Relaxed crystal structures

CsK4F5 (I4/mmm), relaxed in r2SCAN:
{"group": "I4/mmm", "cell": {"a": 3.911, "c": 27.326}, "sites": [["Cs", "2a", 0, 0, 0], ["K", "4e", 0, 0, 0.2025], ["K", "4e", 0, 0, 0.3949], ["F", "2b", 0, 0, 0.5], ["F", "4e", 0, 0, 0.1079], ["F", "4e", 0, 0, 0.2988]]}

Cs(BF4)F2 (I-4m2), relaxed in r2SCAN:
{"group": "I-4m2", "cell": {"a": 5.156, "c": 10.91}, "sites": [["Cs", "2a", 0, 0, 0], ["B", "2b", 0, 0, 0.5], ["F", "4e", 0, 0, 0.1795], ["F", "8i", 0.2239, 0, 0.5728]]}

CsTl4F5 (I4/mmm), relaxed in r2SCAN:
{"group": "I4/mmm", "cell": {"a": 3.936, "c": 30.076}, "sites": [["Cs", "2a", 0, 0, 0], ["Tl", "4e", 0, 0, 0.2009], ["Tl", "4e", 0, 0, 0.3962], ["F", "2b", 0, 0, 0.5], ["F", "4e", 0, 0, 0.1187], ["F", "4e", 0, 0, 0.3146]]}

CsTl4F5 (Cmcm), relaxed in r2SCAN:
{"group": "Cmcm", "cell": {"a": 29.218, "b": 5.828, "c": 5.489}, "sites": [["Cs", "4c", 0, 0.2397, 0.25], ["Tl", "8g", 0.1026, 0.7549, 0.25], ["Tl", "8g", 0.2009, 0.2533, 0.25], ["F", "4c", 0, 0.7298, 0.25], ["F", "8g", 0.1152, 0.3298, 0.25], ["F", "8g", 0.1872, 0.8324, 0.25]]}

CsTl4F5 (P21/m), relaxed in r2SCAN:
{"group": "P2_1/m", "cell": {"a": 5.794, "b": 5.059, "c": 16.962, "beta": 101.73}, "sites": [["Cs", "2e", 0.2267, 0.25, 0.4614], ["Tl", "2e", 0.0638, 0.25, 0.0928], ["Tl", "2e", 0.45, 0.25, 0.9098], ["Tl", "2e", 0.6724, 0.25, 0.2786], ["Tl", "2e", 0.841, 0.25, 0.7244], ["F", "2e", 0.0057, 0.25, 0.8652], ["F", "2e", 0.2251, 0.25, 0.2403], ["F", "2e", 0.4587, 0.25, 0.7656], ["F", "2e", 0.6729, 0.25, 0.1282], ["F", "2e", 0.7207, 0.25, 0.4576]]}
